Relaxed structures: Fm-3m Rb2Se(110) on P-43m Cu3NbSe4(110)

3 cells of Rb2Se(110) on 3 of Cu3NbSe4(110), with [1-1-2] along [1-11]; the film is strained by −0.5% and −0.5% in the plane and +0.6% along its normal. The learned potential PET-MAD placed the film on the substrate, for up to three pairs of terminations. DFT then relaxed up to 6 Å on each side of the interface, with the rest of the substrate held and the rest of the film rigid, and the same atoms of each slab alone.

The interface (54 Cu, 18 Nb, 42 Rb and 93 Se atoms), relaxed in r2SCAN+rVV10:
207
Lattice="5.6223 7.9511 0 -11.2445 7.9511 0 0 0 56" pbc="T T F"
Se -6.949 8.188 6.579
Se -1.326 8.188 6.579
Se 4.296 8.188 6.579
Cu -2.569 2.118 7.073
Cu -8.191 10.069 7.073
Cu -2.569 10.069 7.073
Nb -8.432 7.944 8.549
Nb -2.81 7.944 8.549
Nb 2.812 7.944 8.549
Cu 0.006 0.035 8.597
Se -4.226 5.998 8.55
Se 1.396 5.998 8.55
Cu -5.616 7.986 8.597
Cu 0.006 7.986 8.597
Se -4.226 13.949 8.55
Se 1.383 2.058 8.688
Se -4.239 10.009 8.688
Se 1.383 10.009 8.688
Cu -2.863 5.951 10.546
Cu 2.759 5.951 10.546
Cu -2.863 13.902 10.546
Cu -2.77 1.96 10.608
Se -1.397 3.978 10.564
Se -7.037 7.911 10.563
Se -1.414 7.911 10.563
Se 4.208 7.911 10.563
Cu -8.393 9.911 10.608
Cu -2.77 9.911 10.608
Se -7.019 11.929 10.564
Se -1.397 11.929 10.564
Se 1.397 1.975 12.561
Cu -5.622 3.976 12.561
Nb -2.811 3.975 12.561
Cu 0 3.975 12.561
Nb 2.811 3.975 12.561
Se -4.225 5.976 12.561
Se 1.397 5.976 12.561
Se -4.225 9.926 12.561
Se 1.397 9.926 12.561
Cu -5.622 11.927 12.561
Nb -2.811 11.927 12.561
Se -4.225 13.927 12.561
Cu -2.811 1.988 14.548
Cu -8.433 5.963 14.548
Cu -2.811 5.963 14.548
Cu 2.811 5.963 14.548
Se -7.019 7.951 14.536
Se -1.397 7.951 14.536
Se 4.225 7.951 14.536
Cu -8.433 9.939 14.548
Cu -2.811 9.939 14.548
Se -1.397 3.975 14.561
Se -7.019 11.927 14.561
Se -1.397 11.927 14.561
Cu 0 0 16.536
Se 1.397 2 16.536
Se -4.226 5.951 16.536
Se 1.397 5.951 16.536
Nb -8.433 7.951 16.536
Cu -5.622 7.951 16.536
Nb -2.811 7.951 16.536
Cu 0 7.951 16.536
Nb 2.811 7.951 16.536
Se -4.226 9.951 16.536
Se 1.397 9.951 16.536
Se -4.226 13.902 16.536
Cu -2.811 1.988 18.524
Se -1.397 3.975 18.512
Cu -8.433 5.963 18.524
Cu -2.811 5.963 18.524
Cu 2.811 5.963 18.524
Se -7.019 7.951 18.536
Se -1.397 7.951 18.536
Se 4.225 7.951 18.536
Cu -8.433 9.939 18.524
Cu -2.811 9.939 18.524
Se -7.019 11.927 18.512
Se -1.397 11.927 18.512
Se 1.397 1.975 20.512
Cu -5.622 3.976 20.512
Nb -2.811 3.975 20.512
Cu 0 3.975 20.512
Nb 2.811 3.976 20.512
Se -4.225 5.976 20.512
Se 1.397 5.976 20.512
Se -4.225 9.926 20.512
Se 1.397 9.926 20.512
Cu -5.622 11.927 20.512
Nb -2.811 11.927 20.512
Se -4.225 13.927 20.512
Cu -2.811 1.988 22.5
Se -1.397 3.975 22.512
Cu -8.433 5.963 22.5
Cu -2.811 5.963 22.5
Cu 2.811 5.963 22.5
Se -7.019 7.951 22.487
Se -1.397 7.951 22.487
Se 4.225 7.951 22.487
Cu -8.433 9.939 22.5
Cu -2.811 9.939 22.5
Se -7.019 11.927 22.512
Se -1.397 11.927 22.512
Cu 0 0 24.487
Se 1.397 2 24.487
Se -4.226 5.951 24.487
Se 1.397 5.951 24.487
Nb -8.433 7.951 24.487
Cu -5.622 7.951 24.487
Nb -2.811 7.951 24.487
Cu 0 7.951 24.487
Nb 2.811 7.951 24.487
Se -4.226 9.951 24.487
Se 1.397 9.951 24.487
Se -4.226 13.902 24.487
Se -1.395 3.928 26.365
Cu -2.747 5.933 26.388
Se -7.029 11.863 26.44
Cu -2.789 13.869 26.447
Cu 2.865 5.922 26.452
Se -7.019 7.933 26.489
Se 4.228 7.942 26.485
Se -1.389 7.951 26.481
Cu -8.475 9.902 26.491
Cu -2.817 9.94 26.482
Cu 2.756 9.902 26.516
Se -1.372 11.899 26.475
Cu 0.039 4.016 28.326
Se -4.221 6.005 28.316
Nb -2.786 4.018 28.399
Se 1.458 6.011 28.433
Cu -5.602 11.908 28.395
Se -4.25 13.921 28.395
Se 1.373 1.976 28.472
Cu -5.598 3.966 28.477
Se -4.178 9.953 28.494
Nb -8.416 11.85 28.455
Nb -2.786 11.939 28.483
Se 1.463 9.949 28.589
Cu 2.962 5.843 30.188
Cu -2.78 6.186 30.203
Se -1.336 4.255 30.287
Rb -6.177 7.73 30.393
Se -6.944 11.941 30.461
Se -1.416 12.118 30.492
Cu -3.311 13.629 30.566
Rb 4.113 8.32 31.855
Se -3.096 7.565 32.021
Rb -9.004 9.729 32.314
Rb -4.011 4.109 32.424
Se -4.274 14.423 32.448
Rb 0.066 6.28 32.462
Rb -4.161 10.803 32.456
Se -0.637 3.099 33.213
Se 2.132 7.108 35.029
Se -6.829 9.843 35
Rb -6.192 13.254 35.012
Rb -0.793 9.028 35.055
Rb -7.97 6.506 35.179
Rb -4.352 7.488 35.153
Se -5.427 4.288 35.352
Rb 1.518 3.792 35.51
Rb -2.653 2.345 35.583
Se -0.587 3.086 38.049
Rb -3.41 5.073 38.047
Rb 0.357 6.405 38.047
Rb 4.087 7.723 38.047
Se -2.461 8.386 38.049
Rb -9.014 9.055 38.047
Rb -5.284 10.373 38.047
Rb -1.517 11.706 38.047
Se -4.335 13.687 38.049
Rb -2.454 2.429 40.891
Rb 1.276 3.748 40.89
Se -5.272 4.411 40.893
Rb -8.095 6.398 40.89
Se 2.224 7.061 40.893
Rb -4.329 7.73 40.891
Rb -0.598 9.048 40.89
Se -7.146 9.712 40.893
Rb -6.203 13.031 40.891
Se -0.587 3.086 43.736
Rb -3.41 5.073 43.733
Rb 0.357 6.405 43.734
Rb 4.087 7.723 43.733
Se -2.461 8.386 43.736
Rb -9.014 9.055 43.734
Rb -5.284 10.373 43.733
Rb -1.517 11.706 43.734
Se -4.335 13.687 43.736
Rb -2.474 2.424 46.522
Rb 1.291 3.755 46.528
Rb -8.079 6.405 46.528
Rb -4.348 7.724 46.522
Rb -0.583 9.056 46.528
Rb -6.222 13.025 46.522
Se -5.281 4.415 46.678
Se 2.215 7.065 46.678
Se -7.155 9.716 46.678
Se -0.602 3.089 49.242
Se -2.476 8.39 49.242
Se -4.35 13.691 49.242
Rb 0.243 6.367 49.442
Rb -9.127 9.018 49.442
Rb -1.631 11.668 49.442
Rb -3.32 5.112 49.456
Rb 4.177 7.763 49.456
Rb -5.194 10.413 49.456

The strained slab of Fm-3m Rb2Se(110) alone (42 Rb and 21 Se atoms), relaxed in r2SCAN+rVV10:
63
Lattice="5.6223 7.9511 0 -11.2445 7.9511 0 0 0 30.24" pbc="T T F"
Rb -3.328 5.054 6.556
Rb 0.234 6.309 6.568
Rb 4.168 7.705 6.556
Rb -9.137 8.959 6.568
Rb -5.202 10.355 6.556
Rb -1.64 11.61 6.568
Se -0.612 3.031 6.771
Se -2.486 8.332 6.771
Se -4.36 13.632 6.771
Se -5.291 4.356 9.334
Se 2.206 7.006 9.334
Se -7.165 9.656 9.334
Rb -2.484 2.365 9.488
Rb 1.281 3.696 9.483
Rb -8.089 6.346 9.483
Rb -4.359 7.665 9.488
Rb -0.593 8.996 9.483
Rb -6.233 12.966 9.488
Se -0.597 3.027 12.277
Rb -3.42 5.014 12.275
Rb 0.347 6.346 12.275
Rb 4.077 7.664 12.275
Se -2.471 8.328 12.277
Rb -9.024 8.996 12.275
Rb -5.294 10.315 12.275
Rb -1.527 11.647 12.275
Se -4.346 13.628 12.277
Rb -2.465 2.37 15.119
Rb 1.266 3.689 15.118
Se -5.282 4.352 15.121
Rb -8.105 6.339 15.118
Se 2.214 7.002 15.121
Rb -4.339 7.671 15.119
Rb -0.609 8.989 15.118
Se -7.157 9.653 15.121
Rb -6.213 12.972 15.119
Se -0.597 3.027 17.964
Rb -3.42 5.014 17.961
Rb 0.347 6.346 17.962
Rb 4.077 7.664 17.961
Se -2.471 8.328 17.964
Rb -9.024 8.996 17.962
Rb -5.294 10.315 17.961
Rb -1.527 11.647 17.962
Se -4.346 13.628 17.964
Rb -2.484 2.365 20.75
Rb -4.358 7.666 20.75
Rb -6.232 12.966 20.75
Rb 1.281 3.696 20.756
Rb -8.089 6.346 20.756
Rb -0.593 8.997 20.756
Se -5.291 4.356 20.906
Se 2.205 7.006 20.906
Se -7.166 9.657 20.906
Se -0.612 3.03 23.47
Se -2.486 8.331 23.47
Se -4.36 13.632 23.47
Rb -3.33 5.054 23.684
Rb 0.233 6.308 23.67
Rb 4.167 7.704 23.684
Rb -9.137 8.959 23.67
Rb -5.204 10.354 23.684
Rb -1.641 11.609 23.67
